Relaxed structures: ErSb on BP(001)

The contact is strained to fit the semiconductor's face, in one or more orientations, and the learned potential PET-MAD chose the terminations. DFT then relaxed each cell, with the semiconductor's middle held.

A periodic cell with two interfaces (B36Er10P44Sb6), relaxed in r2SCAN:
96
Lattice="6.4092 0 0 0 6.4092 0 1.6999 0.6841 37.2999" pbc="T T T"
B 0 0 0
B 3.205 0 0
B 0 3.205 0
B 3.205 3.205 0
P 3.205 1.602 1.133
P 6.409 1.602 1.133
P 3.205 4.807 1.133
P 6.409 4.807 1.133
B 1.602 1.602 2.266
B 4.807 1.602 2.266
B 1.602 4.807 2.266
B 4.807 4.807 2.266
P 1.602 3.205 3.399
P 4.807 3.205 3.399
P 1.602 6.409 3.399
P 4.807 6.409 3.399
B 3.188 3.2 4.539
B 6.422 3.203 4.541
B 3.188 6.409 4.541
B 6.423 6.41 4.538
P 3.18 1.599 5.683
P 6.426 1.599 5.68
P 3.175 4.802 5.673
P 6.426 4.808 5.672
B 4.799 4.805 6.745
B 4.804 1.597 6.76
B 1.596 1.596 6.887
B 1.592 4.805 6.877
P 4.809 3.209 7.849
P 4.796 6.394 7.86
P 1.594 3.206 8.052
P 1.588 6.397 8.057
B 3.297 3.236 9.075
B 6.308 3.199 9.112
B 3.279 6.374 9.107
B 6.299 6.39 9.094
P 3.677 1.615 10.114
P 5.962 1.583 10.22
P 5.977 4.793 10.244
P 3.588 4.8 10.272
P 3.237 1.764 12.273
Er 1.579 3.984 12.403
Er 5.392 6.444 12.564
P 1.708 6.634 12.792
Sb 1.731 3.397 15.396
Er 4.952 3.374 15.522
Er 1.701 6.606 15.544
Sb 4.907 6.586 15.505
Er 1.701 3.365 18.547
Sb 4.907 3.373 18.493
Sb 1.686 6.566 18.569
Er 4.888 6.584 18.599
Sb 1.687 3.345 21.544
Sb 4.868 6.554 21.59
Er 4.89 3.351 21.655
Er 1.661 6.546 21.701
P 5.077 3.096 24.268
P 1.48 6.278 24.337
Er 1.459 3.555 24.584
Er 5.125 6.792 24.637
P 3.337 1.107 27.063
P 6.484 1.131 27.111
P 3.253 3.441 27.056
P 6.547 3.461 27.122
B 1.712 0.754 28.17
B 4.889 3.813 28.158
B 4.898 0.799 28.252
B 1.711 3.78 28.263
P 4.9 5.497 29.242
P 1.706 5.485 29.25
P 1.706 2.26 29.446
P 4.899 2.312 29.443
B 3.304 5.493 30.425
B 6.507 5.49 30.417
B 6.507 2.287 30.549
B 3.303 2.287 30.556
P 3.308 0.662 31.625
P 6.502 0.661 31.619
P 3.299 3.912 31.624
P 6.511 3.911 31.62
B 1.699 0.67 32.76
B 4.905 0.668 32.767
B 1.699 3.905 32.766
B 4.906 3.903 32.761
P 1.7 2.286 33.901
P 4.905 2.286 33.901
P 1.7 5.491 33.901
P 4.905 5.491 33.901
B 3.302 2.286 35.034
B 6.507 2.286 35.034
B 3.302 5.491 35.034
B 6.507 5.491 35.034
P 3.302 0.684 36.167
P 6.507 0.684 36.167
P 3.302 3.889 36.167
P 6.507 3.889 36.167
